Relaxed structures from a DFT study of atomic B adsorbed on Si-terminated PtSi(011) (axes b < a < c)

They can include metastable forms and reference structures, such as a clean host or a free molecule. Learned potentials proposed many of the starting structures, and made any amorphous part.

A slab (BPt48Si48), relaxed in rev-vdW-DF2 with the first 48 atoms held:
97
Lattice="13.2958 0 0 -5.9615 11.8844 0 0 0 22.5" pbc="T T F"
Si 6.135 1.099 6
Si 12.101 1.52 6
Si 1.321 4.07 6
Si 7.286 4.491 6
Si -3.494 7.041 6
Si 2.472 7.462 6
Si 4.988 10.012 6
Si -2.342 10.433 6
Pt 3.877 0.831 6.859
Pt 8.06 2.352 6.859
Pt -0.938 3.802 6.859
Pt 3.245 5.323 6.859
Pt 7.544 6.773 6.859
Pt -1.569 8.294 6.859
Pt 2.729 9.744 6.859
Pt 6.912 11.265 6.859
Pt 10.164 0.376 7.21
Pt 1.167 1.826 7.21
Pt 5.35 3.347 7.21
Pt 9.648 4.797 7.21
Pt 0.535 6.318 7.21
Pt 4.834 7.768 7.21
Pt -4.279 9.289 7.21
Pt 0.019 10.739 7.21
Si 7.906 0.108 8.069
Si 10.422 2.658 8.069
Si 3.091 3.079 8.069
Si 5.607 5.629 8.069
Si -1.723 6.051 8.069
Si 0.793 8.601 8.069
Si 6.758 9.022 8.069
Si -4.021 11.572 8.069
Si 4.608 0.151 9.099
Si 7.124 2.701 9.099
Si -0.206 3.122 9.099
Si 2.31 5.672 9.099
Si 8.275 6.093 9.099
Si -2.505 8.643 9.099
Si 3.461 9.065 9.099
Si 5.977 11.615 9.099
Pt 0.567 0.984 9.958
Pt 4.866 2.433 9.958
Pt 9.049 3.955 9.958
Pt 0.051 5.405 9.958
Pt 4.234 6.926 9.958
Pt 8.533 8.376 9.958
Pt -0.58 9.897 9.958
Pt 3.719 11.347 9.958
Pt 6.932 0.484 10.257
Pt 11.169 1.955 10.294
Pt 2.14 3.448 10.267
Pt 6.362 4.941 10.265
Pt -2.678 6.411 10.254
Pt 1.534 7.902 10.263
Pt 5.811 9.386 10.252
Pt -3.266 10.878 10.256
Si 2.838 1.3 11.109
Si 8.935 1.647 11.111
Si -1.969 4.272 11.129
Si 4.131 4.611 11.121
Si 6.521 7.243 11.11
Si -0.709 7.587 11.144
Si 1.724 10.216 11.065
Si 7.8 10.552 11.12
Si -0.45 1.226 12.3
Si 5.535 1.673 12.262
Si 8.084 4.228 12.29
Si 0.696 4.608 12.293
Si 3.233 7.137 12.256
Si 9.22 7.613 12.297
Si -1.57 10.15 12.316
Si 4.39 10.553 12.287
Pt 1.536 2.436 13.036
Pt 5.742 3.963 13.04
Pt 10.056 5.453 13.045
Pt 5.226 8.359 13.01
Pt 0.421 11.392 12.967
Pt 0.885 6.903 13.054
Pt 2.451 9.299 13.114
Pt -3.9 9.908 13.058
Pt 3.568 0.442 13.183
Pt 10.532 0.938 13.155
Pt 7.867 1.957 13.195
Pt -1.259 3.381 13.212
Pt 3.019 4.871 13.201
Pt 7.26 6.374 13.193
Pt 6.694 10.816 13.201
Pt -1.775 7.894 13.297
Si 3.823 2.722 14.148
Si 4.971 6.115 14.14
Si 1.295 0.186 14.169
Si 9.775 3.197 14.202
Si -1 5.668 14.185
Si 7.477 8.663 14.163
Si 0.193 9.008 14.233
Si 2.658 11.692 14.179
B 1.325 10.448 14.812

A slab (BPt48Si48), relaxed in rev-vdW-DF2 with the first 48 atoms held:
97
Lattice="13.2958 0 0 -5.9615 11.8844 0 0 0 22.5" pbc="T T F"
Si 6.135 1.099 6
Si 12.101 1.52 6
Si 1.321 4.07 6
Si 7.286 4.491 6
Si -3.494 7.041 6
Si 2.472 7.462 6
Si 4.988 10.012 6
Si -2.342 10.433 6
Pt 3.877 0.831 6.859
Pt 8.06 2.352 6.859
Pt -0.938 3.802 6.859
Pt 3.245 5.323 6.859
Pt 7.544 6.773 6.859
Pt -1.569 8.294 6.859
Pt 2.729 9.744 6.859
Pt 6.912 11.265 6.859
Pt 10.164 0.376 7.21
Pt 1.167 1.826 7.21
Pt 5.35 3.347 7.21
Pt 9.648 4.797 7.21
Pt 0.535 6.318 7.21
Pt 4.834 7.768 7.21
Pt -4.279 9.289 7.21
Pt 0.019 10.739 7.21
Si 7.906 0.108 8.069
Si 10.422 2.658 8.069
Si 3.091 3.079 8.069
Si 5.607 5.629 8.069
Si -1.723 6.051 8.069
Si 0.793 8.601 8.069
Si 6.758 9.022 8.069
Si -4.021 11.572 8.069
Si 4.608 0.151 9.099
Si 7.124 2.701 9.099
Si -0.206 3.122 9.099
Si 2.31 5.672 9.099
Si 8.275 6.093 9.099
Si -2.505 8.643 9.099
Si 3.461 9.065 9.099
Si 5.977 11.615 9.099
Pt 0.567 0.984 9.958
Pt 4.866 2.433 9.958
Pt 9.049 3.955 9.958
Pt 0.051 5.405 9.958
Pt 4.234 6.926 9.958
Pt 8.533 8.376 9.958
Pt -0.58 9.897 9.958
Pt 3.719 11.347 9.958
Pt -3.273 10.899 10.238
Pt 6.96 0.469 10.276
Pt 11.18 1.969 10.259
Pt 2.139 3.447 10.263
Pt 6.363 4.94 10.255
Pt -2.659 6.419 10.29
Pt 1.541 7.913 10.261
Pt 5.806 9.39 10.289
Si 2.856 1.305 11.117
Si 8.96 1.629 11.125
Si -1.949 4.266 11.133
Si 4.135 4.609 11.121
Si 6.489 7.24 11.128
Si 1.717 10.207 11.123
Si 7.778 10.583 11.126
Si -0.696 7.586 11.227
Si 9.194 7.501 12.183
Si -0.398 1.2 12.327
Si 5.579 1.64 12.295
Si 8.065 4.171 12.286
Si 0.739 4.617 12.284
Si 3.265 7.168 12.301
Si -1.489 10.135 12.263
Si 4.448 10.539 12.295
Pt -3.777 9.968 12.904
Pt 10.586 0.965 13.039
Pt 1.577 2.424 13.04
Pt 5.742 3.942 13.021
Pt 10.046 5.36 13.022
Pt 0.903 6.937 13.029
Pt 5.237 8.342 13.11
Pt 0.438 11.323 13.083
Pt 3.644 0.464 13.189
Pt 7.874 1.877 13.211
Pt -1.194 3.403 13.216
Pt 3.036 4.876 13.199
Pt 7.237 6.342 13.178
Pt 2.48 9.347 13.206
Pt 6.769 10.771 13.279
Pt -1.841 7.829 13.533
Si 1.364 0.162 14.163
Si 3.851 2.734 14.184
Si 9.811 3.133 14.152
Si 4.976 6.088 14.178
Si 0.198 9.082 14.195
Si 2.737 11.63 14.201
Si -0.909 5.676 14.258
B -3.73 8.338 14.272
Si 7.572 8.623 14.258
